Relaxed structures from a DFT study of CH2C(O)CC(CH)O adsorbed on Ir(211)

They can include metastable forms and reference structures, such as a clean host or a free molecule. Learned potentials proposed many of the starting structures, and made any amorphous part.

A slab (C5H3Ir72O2), relaxed in rev-vdW-DF2 with the first 36 atoms held:
82
Lattice="10.5678 0 0 -2.1136 10.3543 0 0 0 25" pbc="T T F"
Ir 9.511 0.863 6
Ir 7.397 2.589 6
Ir 5.284 4.314 6
Ir 3.17 6.04 6
Ir 1.057 7.766 6
Ir -1.057 9.492 6
Ir 3.523 0 6.788
Ir 1.409 1.726 6.788
Ir -0.705 3.451 6.788
Ir 7.75 5.177 6.788
Ir 5.636 6.903 6.788
Ir 3.523 8.629 6.788
Ir 5.988 0.863 7.575
Ir 3.875 2.589 7.575
Ir 1.761 4.314 7.575
Ir -0.352 6.04 7.575
Ir 8.102 7.766 7.575
Ir 5.988 9.492 7.575
Ir 0 0 8.363
Ir 8.454 1.726 8.363
Ir 6.341 3.451 8.363
Ir 4.227 5.177 8.363
Ir 2.114 6.903 8.363
Ir 0 8.629 8.363
Ir 2.466 0.863 9.151
Ir 0.352 2.589 9.151
Ir 8.806 4.314 9.151
Ir 6.693 6.04 9.151
Ir 4.579 7.766 9.151
Ir 2.466 9.492 9.151
Ir 7.045 0 9.938
Ir 4.932 1.726 9.938
Ir 2.818 3.451 9.938
Ir 0.705 5.177 9.938
Ir -1.409 6.903 9.938
Ir 7.045 8.629 9.938
Ir 9.492 0.843 10.725
Ir 7.388 2.573 10.707
Ir 5.263 4.299 10.703
Ir 3.148 6.019 10.716
Ir 1.052 7.753 10.709
Ir -1.069 9.473 10.72
Ir 1.374 1.681 11.473
Ir 9.824 3.416 11.49
Ir 7.739 5.147 11.484
Ir 5.614 6.877 11.459
Ir 3.505 8.601 11.466
Ir 1.39 10.331 11.453
Ir 5.984 0.87 12.239
Ir 8.113 7.771 12.244
Ir 5.99 9.484 12.236
Ir 3.887 2.585 12.268
Ir 1.76 4.316 12.253
Ir -0.357 6.037 12.255
Ir 6.322 3.459 13.027
Ir 4.232 5.178 13.126
Ir 2.101 6.919 13.124
Ir 0.001 8.634 13.127
Ir 8.471 1.754 13.222
Ir 0.033 0.032 13.297
Ir 2.521 0.875 13.797
Ir 0.395 2.627 13.79
Ir 6.674 6.042 13.787
Ir 4.575 7.716 13.796
Ir 2.442 9.493 13.788
Ir 8.783 4.334 13.928
Ir 2.784 3.424 14.505
Ir 0.688 5.144 14.506
Ir 9.117 6.87 14.495
Ir 6.99 8.559 14.489
Ir 4.846 10.239 14.464
Ir 4.933 1.704 14.557
C 8.143 1.355 15.263
C 8.046 10.123 15.328
C 7.485 2.58 15.781
O 6.211 2.628 15.942
C 9.336 0.818 16.014
C 8.289 3.776 15.993
H -1.662 9.844 15.954
H 9.25 3.561 16.476
H 7.734 4.58 16.487
O 9.598 1.18 17.156

A slab (C5H3Ir72O2), relaxed in rev-vdW-DF2 with the first 36 atoms held:
82
Lattice="10.5678 0 0 -2.1136 10.3543 0 0 0 25" pbc="T T F"
Ir 9.511 0.863 6
Ir 7.397 2.589 6
Ir 5.284 4.314 6
Ir 3.17 6.04 6
Ir 1.057 7.766 6
Ir -1.057 9.492 6
Ir 3.523 0 6.788
Ir 1.409 1.726 6.788
Ir -0.705 3.451 6.788
Ir 7.75 5.177 6.788
Ir 5.636 6.903 6.788
Ir 3.523 8.629 6.788
Ir 5.988 0.863 7.575
Ir 3.875 2.589 7.575
Ir 1.761 4.314 7.575
Ir -0.352 6.04 7.575
Ir 8.102 7.766 7.575
Ir 5.988 9.492 7.575
Ir 0 0 8.363
Ir 8.454 1.726 8.363
Ir 6.341 3.451 8.363
Ir 4.227 5.177 8.363
Ir 2.114 6.903 8.363
Ir 0 8.629 8.363
Ir 2.466 0.863 9.151
Ir 0.352 2.589 9.151
Ir 8.806 4.314 9.151
Ir 6.693 6.04 9.151
Ir 4.579 7.766 9.151
Ir 2.466 9.492 9.151
Ir 7.045 0 9.938
Ir 4.932 1.726 9.938
Ir 2.818 3.451 9.938
Ir 0.705 5.177 9.938
Ir -1.409 6.903 9.938
Ir 7.045 8.629 9.938
Ir 9.499 0.855 10.706
Ir 7.385 2.567 10.714
Ir 5.274 4.29 10.699
Ir 3.151 6.033 10.712
Ir 1.04 7.744 10.727
Ir -1.068 9.477 10.721
Ir 1.389 1.705 11.452
Ir 9.839 3.425 11.463
Ir 7.728 5.147 11.459
Ir 5.611 6.885 11.48
Ir 3.494 8.593 11.508
Ir 1.384 10.309 11.498
Ir 1.765 4.308 12.24
Ir -0.364 6.03 12.234
Ir 8.1 7.774 12.239
Ir 5.984 9.486 12.247
Ir 5.979 0.851 12.259
Ir 3.867 2.598 12.264
Ir 4.242 5.155 13.025
Ir 0 0.01 13.126
Ir 8.467 1.718 13.12
Ir 6.342 3.45 13.12
Ir 2.147 6.905 13.176
Ir -0.006 8.67 13.228
Ir 2.459 0.935 13.796
Ir 0.358 2.568 13.789
Ir 8.761 4.297 13.794
Ir 6.696 6.018 13.782
Ir 4.63 7.735 13.911
Ir 2.507 9.546 13.86
Ir 4.915 1.721 14.507
Ir 0.601 5.079 14.478
Ir 9.101 6.824 14.488
Ir 7.031 8.584 14.493
Ir 4.945 10.34 14.508
Ir 2.793 3.455 14.557
C 1.817 6.533 15.269
C -0.153 8.164 15.282
C 1.268 7.879 15.509
C 3.149 6.135 15.778
O 2.017 8.883 15.856
H -0.529 8.976 15.919
O 3.409 4.884 15.953
C 4.223 7.1 15.974
H 5.107 6.637 16.425
H 3.907 8.025 16.466

A slab (C5H3Ir72O2), relaxed in rev-vdW-DF2 with the first 36 atoms held:
82
Lattice="10.5678 0 0 -2.1136 10.3543 0 0 0 25" pbc="T T F"
Ir 9.511 0.863 6
Ir 7.397 2.589 6
Ir 5.284 4.314 6
Ir 3.17 6.04 6
Ir 1.057 7.766 6
Ir -1.057 9.492 6
Ir 3.523 0 6.788
Ir 1.409 1.726 6.788
Ir -0.705 3.451 6.788
Ir 7.75 5.177 6.788
Ir 5.636 6.903 6.788
Ir 3.523 8.629 6.788
Ir 5.988 0.863 7.575
Ir 3.875 2.589 7.575
Ir 1.761 4.314 7.575
Ir -0.352 6.04 7.575
Ir 8.102 7.766 7.575
Ir 5.988 9.492 7.575
Ir 0 0 8.363
Ir 8.454 1.726 8.363
Ir 6.341 3.451 8.363
Ir 4.227 5.177 8.363
Ir 2.114 6.903 8.363
Ir 0 8.629 8.363
Ir 2.466 0.863 9.151
Ir 0.352 2.589 9.151
Ir 8.806 4.314 9.151
Ir 6.693 6.04 9.151
Ir 4.579 7.766 9.151
Ir 2.466 9.492 9.151
Ir 7.045 0 9.938
Ir 4.932 1.726 9.938
Ir 2.818 3.451 9.938
Ir 0.705 5.177 9.938
Ir -1.409 6.903 9.938
Ir 7.045 8.629 9.938
Ir 9.494 0.836 10.717
Ir 7.387 2.566 10.705
Ir 5.268 4.302 10.707
Ir 3.15 6.022 10.715
Ir 1.04 7.75 10.72
Ir -1.072 9.479 10.714
Ir 1.387 1.703 11.465
Ir 9.846 3.422 11.457
Ir 7.729 5.156 11.476
Ir 5.607 6.858 11.49
Ir 3.486 8.587 11.473
Ir 1.391 10.33 11.456
Ir 3.887 2.583 12.238
Ir 1.757 4.317 12.236
Ir -0.349 6.05 12.25
Ir 5.989 0.876 12.271
Ir 8.097 7.755 12.264
Ir 5.988 9.493 12.258
Ir 6.346 3.433 13.044
Ir 8.46 1.733 13.129
Ir 0.007 8.633 13.123
Ir -2.096 10.351 13.122
Ir 4.25 5.201 13.202
Ir 2.139 6.941 13.298
Ir 2.471 0.842 13.789
Ir 0.314 2.575 13.796
Ir 8.817 4.297 13.783
Ir 4.609 7.819 13.794
Ir 2.466 9.543 13.802
Ir 6.705 6.022 13.861
Ir 2.736 3.354 14.46
Ir 0.653 5.115 14.493
Ir 9.12 6.85 14.498
Ir 7.017 8.598 14.509
Ir 4.912 10.318 14.509
Ir 4.913 1.717 14.562
C 3.96 4.807 15.237
C 1.995 6.453 15.33
C 5.256 4.322 15.803
O 6.279 5.083 15.766
C 3.188 5.843 16.013
H 1.552 7.235 15.963
C 5.367 2.945 16.288
H 6.362 2.717 16.688
H 4.551 2.662 16.972
O 3.478 6.13 17.168

A slab (C5H3Ir72O2), relaxed in rev-vdW-DF2 with the first 36 atoms held:
82
Lattice="10.5678 0 0 -2.1136 10.3543 0 0 0 25" pbc="T T F"
Ir 9.511 0.863 6
Ir 7.397 2.589 6
Ir 5.284 4.314 6
Ir 3.17 6.04 6
Ir 1.057 7.766 6
Ir -1.057 9.492 6
Ir 3.523 0 6.788
Ir 1.409 1.726 6.788
Ir -0.705 3.451 6.788
Ir 7.75 5.177 6.788
Ir 5.636 6.903 6.788
Ir 3.523 8.629 6.788
Ir 5.988 0.863 7.575
Ir 3.875 2.589 7.575
Ir 1.761 4.314 7.575
Ir -0.352 6.04 7.575
Ir 8.102 7.766 7.575
Ir 5.988 9.492 7.575
Ir 0 0 8.363
Ir 8.454 1.726 8.363
Ir 6.341 3.451 8.363
Ir 4.227 5.177 8.363
Ir 2.114 6.903 8.363
Ir 0 8.629 8.363
Ir 2.466 0.863 9.151
Ir 0.352 2.589 9.151
Ir 8.806 4.314 9.151
Ir 6.693 6.04 9.151
Ir 4.579 7.766 9.151
Ir 2.466 9.492 9.151
Ir 7.045 0 9.938
Ir 4.932 1.726 9.938
Ir 2.818 3.451 9.938
Ir 0.705 5.177 9.938
Ir -1.409 6.903 9.938
Ir 7.045 8.629 9.938
Ir 9.498 0.842 10.714
Ir 7.388 2.566 10.702
Ir 5.263 4.307 10.711
Ir 3.149 6.023 10.717
Ir 1.043 7.752 10.721
Ir -1.072 9.48 10.711
Ir 1.386 1.7 11.463
Ir 9.845 3.419 11.456
Ir 7.73 5.157 11.473
Ir 5.606 6.869 11.503
Ir 3.498 8.584 11.498
Ir 1.391 10.332 11.455
Ir 3.884 2.58 12.24
Ir 1.752 4.306 12.235
Ir -0.354 6.046 12.246
Ir 5.989 0.874 12.266
Ir 8.097 7.755 12.255
Ir 5.979 9.484 12.263
Ir 6.349 3.43 13.041
Ir 8.46 1.727 13.122
Ir 0.002 8.64 13.122
Ir -2.101 10.352 13.118
Ir 4.257 5.178 13.159
Ir 2.111 6.944 13.227
Ir 2.472 0.841 13.79
Ir 0.312 2.574 13.795
Ir 8.812 4.295 13.78
Ir 2.459 9.557 13.802
Ir 6.726 6.015 13.852
Ir 4.626 7.821 13.861
Ir 2.722 3.353 14.474
Ir 0.656 5.107 14.494
Ir 9.13 6.854 14.495
Ir 7.063 8.61 14.51
Ir 4.914 10.352 14.51
Ir 4.912 1.721 14.562
C 3.952 4.788 15.247
C 2.001 6.437 15.277
C 3.426 6.139 15.503
C 5.261 4.342 15.793
O 6.282 5.11 15.761
O 4.198 7.116 15.86
H 1.634 7.247 15.924
C 5.385 2.962 16.272
H 6.39 2.744 16.654
H 4.585 2.666 16.969
